Relaxed crystal structures

NaZr2(AsO4)3 (R-3c), relaxed in r2SCAN:
{"group": "R-3c", "cell": {"a": 9.211, "c": 23.027}, "sites": [["Na", "6b", 0, 0, 0], ["Zr", "12c", 0, 0, 0.1426], ["As", "18e", 0.2913, 0, 0.25], ["O", "36f", 0.0225, 0.1843, 0.917], ["O", "36f", 0.0092, 0.1915, 0.1904]]}

RbHf2Sb3O12 (R-3c), relaxed in r2SCAN:
{"group": "R-3c", "cell": {"a": 9.456, "c": 25.714}, "sites": [["Rb", "6b", 0, 0, 0], ["Hf", "12c", 0, 0, 0.1456], ["Sb", "18e", 0.2746, 0, 0.25], ["O", "36f", 0.0371, 0.1887, 0.9032], ["O", "36f", 0.0633, 0.2015, 0.192]]}

RbHf2Sb3O12 (R-3c), relaxed in PBE0:
{"group": "R-3c", "cell": {"a": 9.501, "c": 25.601}, "sites": [["Rb", "6b", 0, 0, 0], ["Hf", "12c", 0, 0, 0.1456], ["Sb", "18e", 0.2774, 0, 0.25], ["O", "36f", 0.0345, 0.1874, 0.9038], ["O", "36f", 0.056, 0.1992, 0.1919]]}

RbZr2Sb3O12 (R-3c), relaxed in r2SCAN:
{"group": "R-3c", "cell": {"a": 9.522, "c": 25.789}, "sites": [["Rb", "6b", 0, 0, 0], ["Zr", "12c", 0, 0, 0.1454], ["Sb", "18e", 0.2758, 0, 0.25], ["O", "36f", 0.0358, 0.1884, 0.9038], ["O", "36f", 0.0596, 0.2007, 0.192]]}

KZr2(AsO4)3 (R-3c), relaxed in r2SCAN:
{"group": "R-3c", "cell": {"a": 9.133, "c": 24.499}, "sites": [["K", "6b", 0, 0, 0], ["Zr", "12c", 0, 0, 0.147], ["As", "18e", 0.2848, 0, 0.25], ["O", "36f", 0.028, 0.191, 0.9063], ["O", "36f", 0.0413, 0.2039, 0.1946]]}
